Relaxed structures from a DFT study of these cases:
- tetrakis(tert-butoxo)hafnium adsorbed on a full inhibitor layer of acetylacetone (enol) (bound by Hacac → C5H7O2* + ½ H2; 2.7 per nm²) on bare W(110)
- the reaction Hf(OtBu)4 → C16H35HfO4* + H* (by C-H scission; Hf(OtBu)4 = tetrakis(tert-butoxo)hafnium) at a full inhibitor layer of acetylacetone (enol) (bound by Hacac → C5H7O2* + ½ H2; 2.7 per nm²) on bare W(110)
- the reaction Hf(OtBu)4 → Hf(OtBu)3* + OtBu* (Hf(OtBu)4 = tetrakis(tert-butoxo)hafnium) at a full inhibitor layer of acetylacetone (enol) (bound by Hacac → C5H7O2* + ½ H2; 2.7 per nm²) on bare W(110)
- the reaction [C5H7O2]* + Hf(OtBu)4 → OtBu* + [C5H7O2]Hf(OtBu)3* (Hf(OtBu)4 = tetrakis(tert-butoxo)hafnium) at a full inhibitor layer of acetylacetone (enol) (bound by Hacac → C5H7O2* + ½ H2; 2.7 per nm²) on bare W(110)
- tetrakis(tert-butoxo)hafnium adsorbed on a full inhibitor layer of acetylacetone (enol) (bound by Hacac → C5H7O2* + ½ H2; 2.7 per nm²), less one molecule per cell, on bare W(110)
- the reaction Hf(OtBu)4 → C16H35HfO4* + H* (by C-H scission; Hf(OtBu)4 = tetrakis(tert-butoxo)hafnium) at a full inhibitor layer of acetylacetone (enol) (bound by Hacac → C5H7O2* + ½ H2; 2.7 per nm²), less one molecule per cell, on bare W(110)

They can include metastable forms and reference structures, such as a clean host or a free molecule. Learned potentials proposed many of the starting structures, and made any amorphous part.

A slab (C31H57HfO10W84), relaxed in r2SCAN+rVV10 with the first 42 atoms held:
183
Lattice="12.9382 0 0 -5.9863 11.47 0 0 0 30" pbc="T T F"
W 3.862 0.273 6
W 11.586 0.819 6
W 6.373 1.365 6
W 1.159 1.912 6
W 8.883 2.458 6
W 3.669 3.004 6
W -1.545 3.55 6
W 6.179 4.096 6
W 0.965 4.643 6
W 8.69 5.189 6
W 3.476 5.735 6
W -1.738 6.281 6
W 5.986 6.827 6
W 0.772 7.374 6
W 8.497 7.92 6
W 3.283 8.466 6
W -1.931 9.012 6
W 5.793 9.558 6
W 0.579 10.104 6
W -4.635 10.651 6
W 3.09 11.197 6
W 0 0 8.235
W 7.724 0.546 8.235
W 2.51 1.092 8.235
W 10.235 1.639 8.235
W 5.021 2.185 8.235
W -0.193 2.731 8.235
W 7.531 3.277 8.235
W 2.317 3.823 8.235
W 10.042 4.37 8.235
W 4.828 4.916 8.235
W -0.386 5.462 8.235
W 7.338 6.008 8.235
W 2.124 6.554 8.235
W -3.09 7.101 8.235
W 4.635 7.647 8.235
W -0.579 8.193 8.235
W 7.145 8.739 8.235
W 1.931 9.285 8.235
W -3.283 9.832 8.235
W 4.441 10.378 8.235
W -0.772 10.924 8.235
W 3.647 2.995 10.442
W 8.667 5.198 10.445
W 5.783 9.57 10.448
W 3.843 0.268 10.465
W 11.59 0.829 10.451
W 6.373 1.351 10.506
W 1.145 1.875 10.497
W 8.861 2.469 10.462
W -1.537 3.537 10.514
W 6.159 4.081 10.483
W 0.959 4.63 10.473
W 3.473 5.729 10.461
W -1.749 6.257 10.478
W 5.986 6.828 10.469
W 0.776 7.367 10.471
W 8.505 7.924 10.508
W 3.278 8.455 10.452
W -1.917 8.986 10.456
W 0.603 10.11 10.488
W -4.641 10.624 10.527
W 3.097 11.197 10.457
W 4.432 10.316 12.544
W 2.55 1.09 12.632
W 7.542 3.293 12.641
W 2.365 3.8 12.593
W 4.828 4.931 12.624
W 7.295 5.971 12.621
W 2.112 6.528 12.626
W 4.597 7.629 12.614
W -0.569 8.128 12.593
W -0.81 10.859 12.646
W 7.835 0.555 12.725
W 10.199 1.603 12.663
W 4.973 2.139 12.733
W -0.111 2.788 12.73
W 9.965 4.38 12.677
W -0.332 5.462 12.669
W -3.126 7.091 12.689
W 7.02 8.723 12.706
W 1.917 9.253 12.698
W -3.16 9.793 12.718
W 6.909 11.399 12.83
O 12.003 1.504 14.137
O 7.296 1.967 14.242
O -3.539 11.196 14.248
O -0.602 4.19 14.31
O -3.57 8.459 14.317
O 1.369 10.677 14.264
C 10.712 1.648 14.732
C 5.927 1.941 14.696
C 10.234 3.017 14.736
C -1.979 4.286 14.679
C 7.988 8.521 14.671
C 0.007 10.736 14.692
C -4.874 11.183 14.737
C 5.381 0.579 14.766
C 7.43 9.865 14.82
H 4.424 0.532 15.28
H 9.281 3.09 15.253
H 7.822 6.474 15.312
H -0.026 8.7 15.374
H 6.537 9.867 15.439
H 2.619 5.687 15.478
H 4.668 11.133 15.516
H 6.03 3.867 15.617
H -1.772 6.223 15.593
H 1.263 1.641 15.678
H 1.169 6.682 15.702
C 7.585 7.481 15.683
C -0.345 9.694 15.712
C 10.368 0.679 15.811
C -2.16 5.23 15.836
H 4.043 7.835 15.771
C 1.022 0.608 15.943
C 5.726 2.849 15.878
H 6.511 7.525 15.861
H -1.423 9.669 15.866
H 9.288 0.681 15.95
H 2.581 8.786 16.044
H 9.717 5.325 16.073
H 4.67 2.872 16.155
C 1.932 6.1 16.226
H 0.029 0.586 16.385
C 3.334 8.166 16.537
H 8.112 7.626 16.632
H 1.74 0.259 16.695
H 6.308 2.511 16.743
H -1.634 4.861 16.726
H 1.436 5.268 16.732
H 0.144 9.902 16.674
H 10.842 0.925 16.77
C 2.682 6.971 17.226
H -3.051 8.821 17.158
H 7.489 0.315 17.272
H 4.469 5.748 17.26
H 3.865 8.78 17.271
C 3.732 6.145 17.964
H 5.139 0.561 18.07
H -3.34 6.459 18.105
O 1.75 7.459 18.172
C -3.151 9.213 18.172
H -2.557 10.128 18.246
C 7.868 0.574 18.264
H 8.077 1.647 18.286
H -4.2 9.464 18.349
H 8.804 0.034 18.425
H 3.259 5.308 18.481
H 4.25 6.763 18.701
O -1.297 7.888 18.876
C 5.504 0.844 19.061
H 5.586 1.932 19.101
C -3.443 6.891 19.101
C -2.648 8.188 19.187
C 6.852 0.18 19.33
H 8.435 7.061 19.303
O 0.69 10.252 19.262
Hf 0.528 8.343 19.353
H 4.772 0.524 19.805
H -3.06 6.172 19.827
C -2.718 8.763 20.6
C 7.361 0.533 20.724
H -2.125 9.681 20.663
H 7.51 1.609 20.827
H 8.31 0.028 20.915
H -3.746 9.002 20.88
H 1.413 5.211 21.241
H 2.915 6.148 21.227
O 0.857 7.796 21.163
H -2.319 8.044 21.319
H 6.641 0.207 21.477
C 2.063 5.852 21.841
C 1.297 7.088 22.303
H -0.592 6.064 22.507
H 3.065 8.307 22.517
H 2.429 5.275 22.693
C 0.066 6.69 23.113
C 2.2 8.013 23.114
H -0.487 7.58 23.416
H 1.654 8.914 23.397
H 0.349 6.133 24.008
H 2.554 7.519 24.021

A slab (C31H57HfO10W84), relaxed in r2SCAN+rVV10 with the first 42 atoms held:
183
Lattice="12.9382 0 0 -5.9863 11.47 0 0 0 30" pbc="T T F"
W 3.862 0.273 6
W 11.586 0.819 6
W 6.373 1.365 6
W 1.159 1.912 6
W 8.883 2.458 6
W 3.669 3.004 6
W -1.545 3.55 6
W 6.179 4.096 6
W 0.965 4.643 6
W 8.69 5.189 6
W 3.476 5.735 6
W -1.738 6.281 6
W 5.986 6.827 6
W 0.772 7.374 6
W 8.497 7.92 6
W 3.283 8.466 6
W -1.931 9.012 6
W 5.793 9.558 6
W 0.579 10.104 6
W -4.635 10.651 6
W 3.09 11.197 6
W 0 0 8.235
W 7.724 0.546 8.235
W 2.51 1.092 8.235
W 10.235 1.639 8.235
W 5.021 2.185 8.235
W -0.193 2.731 8.235
W 7.531 3.277 8.235
W 2.317 3.823 8.235
W 10.042 4.37 8.235
W 4.828 4.916 8.235
W -0.386 5.462 8.235
W 7.338 6.008 8.235
W 2.124 6.554 8.235
W -3.09 7.101 8.235
W 4.635 7.647 8.235
W -0.579 8.193 8.235
W 7.145 8.739 8.235
W 1.931 9.285 8.235
W -3.283 9.832 8.235
W 4.441 10.378 8.235
W -0.772 10.924 8.235
W 8.671 5.198 10.445
W 5.782 9.575 10.445
W 3.84 0.27 10.459
W 11.588 0.832 10.456
W 6.367 1.35 10.501
W 1.141 1.88 10.496
W 8.86 2.466 10.462
W 3.647 2.992 10.454
W -1.535 3.537 10.518
W 6.159 4.075 10.481
W 0.97 4.647 10.499
W 3.485 5.723 10.458
W -1.746 6.252 10.48
W 5.988 6.829 10.461
W 0.78 7.367 10.465
W 8.506 7.924 10.501
W 3.272 8.439 10.456
W -1.92 8.984 10.451
W 0.601 10.108 10.479
W -4.644 10.624 10.526
W 3.096 11.197 10.451
W 4.426 10.318 12.542
W 2.543 1.077 12.627
W 7.534 3.306 12.624
W 2.345 3.771 12.619
W 4.829 4.897 12.625
W 7.309 5.992 12.609
W 4.619 7.642 12.599
W -0.576 8.139 12.56
W -0.825 10.858 12.634
W 7.821 0.55 12.724
W 10.176 1.598 12.667
W -0.141 2.768 12.735
W 9.95 4.375 12.692
W -0.339 5.469 12.669
W -3.128 7.09 12.687
W 7.025 8.716 12.705
W 1.909 9.269 12.671
W -3.172 9.793 12.71
W 4.978 2.129 12.751
W 2.087 6.533 12.806
W 6.901 11.401 12.834
H 3.854 6.304 13.687
O 11.994 1.491 14.171
O 7.216 1.954 14.19
O -3.543 11.189 14.249
O -0.72 4.169 14.263
O -3.561 8.458 14.317
O 1.372 10.666 14.259
C 10.687 1.605 14.741
C 5.876 1.898 14.729
C -2.081 4.248 14.703
C 7.997 8.507 14.669
C 0.005 10.695 14.672
C -4.878 11.168 14.732
C 5.354 0.525 14.756
C 10.174 2.959 14.753
C 7.426 9.849 14.8
H 2.782 3.848 14.962
C 1.574 6.444 14.983
H 0.493 6.315 15.138
H 1.742 7.5 15.249
H 4.399 0.456 15.272
H 9.213 3.006 15.26
H -0.055 8.64 15.311
H 7.877 6.475 15.36
H 6.534 9.847 15.419
H 4.642 11.084 15.52
H 1.103 3.837 15.613
H 4.347 5.728 15.605
H -1.888 6.178 15.649
H 1.278 1.593 15.726
C 7.606 7.483 15.701
C -0.344 9.635 15.669
C 10.349 0.63 15.82
H 6.077 3.76 15.759
C 2.133 4.121 15.819
H -1.419 9.625 15.837
C -2.227 5.165 15.883
H 6.528 7.502 15.863
C 1.014 0.561 15.958
H 9.268 0.635 15.975
C 5.758 2.735 15.967
C 2.225 5.612 16.094
H 9.663 5.217 16.178
H 4.719 2.764 16.298
H 0.013 0.549 16.38
C 3.662 6.015 16.406
H 3.735 7.097 16.544
H 0.163 9.802 16.629
H 1.711 0.181 16.716
H 2.502 3.543 16.671
H -1.647 4.793 16.74
H 8.113 7.671 16.654
H 10.838 0.875 16.772
H 6.37 2.327 16.782
H -2.953 8.788 17.179
H 3.985 5.519 17.325
O 1.462 5.859 17.277
H -0.254 2.865 17.726
H 9.471 6.471 18.138
H 2.432 8.748 18.12
C -2.77 9.129 18.2
H -2.05 9.949 18.164
O -1.046 7.483 18.428
H -3.707 9.507 18.616
C 0.138 2.539 18.694
H 1.216 2.712 18.7
H -0.04 1.466 18.795
H 10.495 3.451 18.831
Hf 0.438 6.286 18.832
C -2.226 7.984 19.048
C -3.245 6.851 19.137
C 2.263 9.246 19.08
H 1.233 9.612 19.103
H 2.936 10.104 19.142
H 4.089 7.214 19.221
H 8.762 7.193 19.595
O -0.263 4.692 19.657
H -2.842 6.031 19.733
C 10.897 3.107 19.787
C -0.529 3.312 19.827
H 10.645 2.052 19.911
O 1.593 7.181 20.103
C 3.919 7.713 20.177
C 2.498 8.267 20.231
H 4.656 8.512 20.289
C -1.871 8.487 20.446
H -1.112 9.269 20.38
H 10.417 3.674 20.587
H 4.067 6.987 20.978
H -2.748 8.896 20.952
H -1.472 7.673 21.057
C 0.038 2.886 21.177
H 1.115 3.06 21.202
H -0.149 1.827 21.364
C 2.232 8.942 21.572
H 1.205 9.309 21.61
H 2.91 9.784 21.729
H -0.422 3.468 21.977
H 2.37 8.226 22.384

A slab (C31H57HfO10W84), relaxed in r2SCAN+rVV10 with the first 42 atoms held:
183
Lattice="12.9382 0 0 -5.9863 11.47 0 0 0 30" pbc="T T F"
W 3.862 0.273 6
W 11.586 0.819 6
W 6.373 1.365 6
W 1.159 1.912 6
W 8.883 2.458 6
W 3.669 3.004 6
W -1.545 3.55 6
W 6.179 4.096 6
W 0.965 4.643 6
W 8.69 5.189 6
W 3.476 5.735 6
W -1.738 6.281 6
W 5.986 6.827 6
W 0.772 7.374 6
W 8.497 7.92 6
W 3.283 8.466 6
W -1.931 9.012 6
W 5.793 9.558 6
W 0.579 10.104 6
W -4.635 10.651 6
W 3.09 11.197 6
W 0 0 8.235
W 7.724 0.546 8.235
W 2.51 1.092 8.235
W 10.235 1.639 8.235
W 5.021 2.185 8.235
W -0.193 2.731 8.235
W 7.531 3.277 8.235
W 2.317 3.823 8.235
W 10.042 4.37 8.235
W 4.828 4.916 8.235
W -0.386 5.462 8.235
W 7.338 6.008 8.235
W 2.124 6.554 8.235
W -3.09 7.101 8.235
W 4.635 7.647 8.235
W -0.579 8.193 8.235
W 7.145 8.739 8.235
W 1.931 9.285 8.235
W -3.283 9.832 8.235
W 4.441 10.378 8.235
W -0.772 10.924 8.235
W 3.644 2.993 10.435
W 8.664 5.199 10.442
W 3.483 5.717 10.448
W 5.783 9.576 10.442
W 3.842 0.269 10.466
W 11.588 0.829 10.453
W 6.372 1.346 10.509
W 1.14 1.875 10.497
W 8.859 2.467 10.467
W -1.54 3.535 10.51
W 6.16 4.079 10.475
W 0.965 4.639 10.473
W -1.753 6.254 10.462
W 5.989 6.832 10.464
W 0.785 7.366 10.477
W 8.508 7.928 10.505
W 3.274 8.444 10.469
W -1.912 8.988 10.457
W 0.609 10.112 10.499
W -4.639 10.626 10.528
W 3.09 11.191 10.472
W -0.6 8.128 12.544
W 2.54 1.087 12.63
W 7.54 3.291 12.641
W 2.341 3.797 12.579
W 4.822 4.908 12.618
W 7.317 5.981 12.61
W 4.655 7.655 12.593
W 4.426 10.315 12.551
W 7.831 0.552 12.742
W 10.2 1.606 12.672
W 4.968 2.163 12.707
W -0.125 2.786 12.727
W 9.961 4.38 12.669
W -0.355 5.453 12.651
W 2.093 6.544 12.732
W -3.125 7.089 12.689
W 7.043 8.728 12.706
W -3.155 9.806 12.721
W -0.817 10.874 12.66
W 1.934 9.243 12.782
W 6.904 11.401 12.838
H 3.854 6.277 13.623
O 11.986 1.518 14.154
O -3.55 11.202 14.25
O 7.354 1.996 14.261
O -0.597 4.213 14.316
O -3.551 8.468 14.311
O 1.302 10.755 14.305
C 5.34 0.71 14.693
C 10.695 1.681 14.747
C 5.973 2.036 14.659
C 10.234 3.058 14.748
C -1.971 4.317 14.681
C 1.799 7.498 14.739
C 8.011 8.512 14.678
C -0.068 10.84 14.712
C -4.888 11.18 14.737
H 1.582 8.59 14.83
C 7.428 9.851 14.807
H 0.81 7.072 14.969
H 4.387 0.718 15.217
H 9.279 3.143 15.259
H 4.538 7.969 15.271
H 7.91 6.477 15.356
H 6.534 9.838 15.426
H 3.795 5.455 15.499
H -1.835 6.302 15.506
H 6.163 3.925 15.648
H -0.309 8.88 15.61
H 4.656 11.184 15.558
H 1.243 1.622 15.704
C 7.662 7.483 15.718
C 10.35 0.729 15.844
C -2.16 5.299 15.805
C -0.467 9.935 15.836
C 5.789 2.919 15.862
H 6.597 7.506 15.94
C 1.005 0.584 15.956
H 9.268 0.73 15.988
H 2.14 5.127 16.036
C 2.635 7.233 16.017
H -1.531 10.069 16.028
H 4.729 2.997 16.111
H 9.724 5.354 16.079
C 3.852 8.137 16.112
H 3.54 9.184 16.09
C 3.014 5.766 16.195
H 0.01 0.556 16.393
H 8.222 7.661 16.644
H 1.722 0.231 16.708
H 6.328 2.516 16.729
H -1.584 4.995 16.686
H 10.831 0.991 16.794
H 0.089 10.169 16.752
H 4.393 7.944 17.043
O 1.776 7.579 17.107
H -0.443 2.981 17.208
H 3.383 5.612 17.213
H -3.063 9.011 17.355
H 2.035 3.223 17.591
H -3.225 6.596 18.162
C -0.596 2.935 18.289
C -2.93 9.321 18.394
H -2.324 10.229 18.405
H -1.584 3.34 18.518
H -0.566 1.889 18.601
O 0.417 5.078 18.554
Hf 0.691 6.981 18.588
O -0.999 7.931 18.559
C 1.867 3.183 18.668
H -3.911 9.55 18.819
H 1.96 2.145 18.995
C 0.486 3.737 19.006
H 3.098 9.313 19.076
H 2.642 3.774 19.163
C -3.081 6.945 19.186
C -2.237 8.217 19.187
H 4.194 7.115 19.61
H 8.878 7.118 19.639
H -2.574 6.156 19.747
C 2.885 9.457 20.138
O 1.638 7.417 20.206
H 1.969 10.044 20.231
C 0.257 3.729 20.514
C -1.962 8.678 20.616
H -1.321 9.563 20.605
H 3.705 10.024 20.584
H -0.728 4.141 20.745
C 3.973 7.261 20.67
C 2.712 8.106 20.827
H 0.312 2.715 20.916
H 1.013 4.343 21.009
H 3.83 6.282 21.132
H 4.832 7.744 21.139
H -2.89 8.926 21.136
H -1.449 7.893 21.176
C 2.359 8.288 22.298
H 1.437 8.864 22.391
H 2.206 7.316 22.77
H 3.154 8.813 22.83
